Relaxed surfaces of Cr2UO6 (P-31m)

Miller indices refer to the conventional cell with roughly a = 5.0 Å, c = 4.6 Å. A slab's termination, or an adsorbate's site, needn't be the most stable one. Unless it was free, the lattice is the bulk crystal's, which may come from another functional.

A (0001) slab with H added as an adsorbate (4 Cr, 1 H, 12 O and 2 U atoms, net moment 1 μB), relaxed in r2SCAN with the first 5 atoms held:
19
Lattice="4.9712 0 0 -2.4856 4.3052 0 0 0 24.7473" pbc="T T F"
Cr 2.484 1.431 6.988
O 1.593 0.007 7.455
O 4.158 1.383 7.482
O 1.701 2.918 7.45
U -2.485 4.304 8.803
O 3.255 0.006 10.028
O 0.859 1.477 10.038
O 3.333 2.823 10.038
Cr 2.483 1.431 11.142
Cr 0 2.876 11.119
O -0.866 1.509 12.247
O 1.618 2.807 12.232
O -0.722 4.302 12.27
U 4.952 0.003 13.425
O 0.818 1.455 14.81
O 3.235 2.941 14.918
H 2.583 0.879 15.003
O 3.225 0.14 15.106
Cr -0.08 2.818 15.424

A (0001) slab (4 Cr, 12 O and 2 U atoms), relaxed in r2SCAN with the first 5 atoms held:
18
Lattice="4.9712 0 0 -2.4856 4.3052 0 0 0 24.7473" pbc="T T F"
Cr 2.484 1.431 6.988
O 1.593 0.007 7.455
O 4.158 1.383 7.482
O 1.701 2.918 7.45
U -2.485 4.304 8.803
O 3.251 0.005 10.026
O 0.865 1.486 10.026
O 3.338 2.816 10.028
Cr 2.484 1.435 11.136
Cr 0.001 2.869 11.117
O -0.853 1.489 12.226
O 1.621 2.819 12.227
O -0.767 4.3 12.227
U -0.001 0.001 13.45
O 0.785 1.388 14.799
O -1.673 2.924 14.775
O 0.89 4.299 14.796
Cr 0.002 2.876 15.265
